Relaxed structures from a DFT study of a free-standing 1.28 nm diameter [110] nanowire of Al (Fm-3m); 23 atoms per repeat

They can include metastable forms, forms that only their symmetry keeps from distorting, and reference structures, such as a clean host or a free molecule. Many lattices were held, and may come from another functional.

A wire (23 Al atoms), relaxed in PBEsol:
23
Lattice="2.8202 0 0 0 23.3 0 0 -11.65 20.1784" pbc="T F F"
Al 0 4.167 5.443
Al 1.41 6.561 5.392
Al 1.41 1.733 5.501
Al 0 9.004 5.594
Al 1.41 0.135 7.761
Al 0 2.614 7.818
Al 1.41 5.03 7.759
Al 0 7.435 7.812
Al 1.41 10.009 7.829
Al 0 0.892 10.075
Al 1.41 3.363 10.117
Al 0 5.825 10.09
Al 1.41 8.287 10.062
Al 0 10.758 10.104
Al 1.41 1.641 12.349
Al 0 4.215 12.366
Al 1.41 6.619 12.419
Al 0 9.036 12.359
Al 1.41 11.515 12.417
Al 0 2.646 14.584
Al 0 7.483 14.735
Al 1.41 9.917 14.677
Al 1.41 5.089 14.787

A wire (23 Al atoms), relaxed in r2SCAN:
23
Lattice="2.8202 0 0 0 23.3 0 0 -11.65 20.1784" pbc="T F F"
Al 1.41 1.799 5.539
Al 0 4.207 5.501
Al 1.41 6.583 5.48
Al 0 9.023 5.568
Al 1.41 0.194 7.81
Al 0 2.649 7.843
Al 1.41 5.044 7.799
Al 0 7.44 7.806
Al 1.41 9.919 7.838
Al 0 0.961 10.093
Al 1.41 3.405 10.116
Al 0 5.825 10.089
Al 1.41 8.245 10.062
Al 0 10.689 10.085
Al 1.41 1.731 12.34
Al 0 9.001 12.335
Al 0 4.21 12.373
Al 1.41 6.606 12.38
Al 1.41 11.456 12.368
Al 0 2.627 14.611
Al 1.41 9.851 14.639
Al 1.41 5.067 14.698
Al 0 7.443 14.677
